Sr3In4O9 (R3)

This crystal was built from Sr3Lu4O9 (R3; itself a constructed crystal) by replacing Lu by In.

How was it computed?
Structure relaxed by HSE06 in our DFT code. Relaxed separately: r2SCAN (our DFT code) and the machine-learned potential SevenNet-0.

Computing times, on virtual CPUs of a shared AMD EPYC server
Method | k-points | One run
HSE06 (our DFT code) | 5×5×5 | 2.3 min on 6 CPUs
HSE06 (VASP) | 3×3×3 | not given
r2SCAN (our DFT code) | 5×5×5 | 84 s on 1 CPU
mBJ (VASP) | 5×5×5 | not given
TASK (VASP) | 5×5×5 | not given
Hartree-Fock (our DFT code) | 3×3×3 | 2.4 min on 2 CPUs
SevenNet-0 | n/a | under 1 s on 1 CPU
One run is the wall time to compute the 16-atom cell from scratch, at fixed geometry with those k-points, plus any analysis of its bands, orbitals and charges, which differs between methods. Semilocal runs correct the energies, forces and stresses of HSE06 (VASP) for a coarse k-mesh, and a single run's time leaves them out.

What does the calculation predict?
Property | Method and value
Band gap (eV) | HSE06 gives 3.22, r2SCAN gives 2.34
Formation energy (eV/atom) | HSE06 gives −2.041, r2SCAN gives −2.260, SevenNet-0 gives −2.041
Volume per atom (Å³) | HSE06 gives 14.62, r2SCAN gives 14.69, SevenNet-0 gives 15.24
Bulk modulus (GPa) | SevenNet-0 gives 117

In HSE06 the gap is direct; the valence edge is mainly O p; the conduction edge is mainly In s and O s. Hartree-Fock typically makes a semiconductor's gap 5.9 eV too wide. Hartree-Fock in our DFT code disagrees on the band gap, giving 11.22 eV.

What is known of its stability?
At 0 K, SevenNet-0 finds no imaginary vibration in a supercell of 64 atoms.

Where are the atoms?
data_Sr3In4O9
_symmetry_space_group_name_H-M 'R3'
_symmetry_Int_Tables_number 146
_cell_length_a 5.777
_cell_length_b 5.777
_cell_length_c 24.276
_cell_angle_alpha 90
_cell_angle_beta 90
_cell_angle_gamma 120
loop_
_atom_site_label
_atom_site_fract_x
_atom_site_fract_y
_atom_site_fract_z
O1 0.2776 0.3564 0.298
O2 0.0717 0.3206 0.1894
O3 0.3369 0.2471 0.0811
Sr1 0 0 0.0009
Sr2 0 0 0.8292
Sr3 0 0 0.4317
In1 0 0 0.6944
In2 0 0 0.5714
In3 0 0 0.2555
In4 0 0 0.1318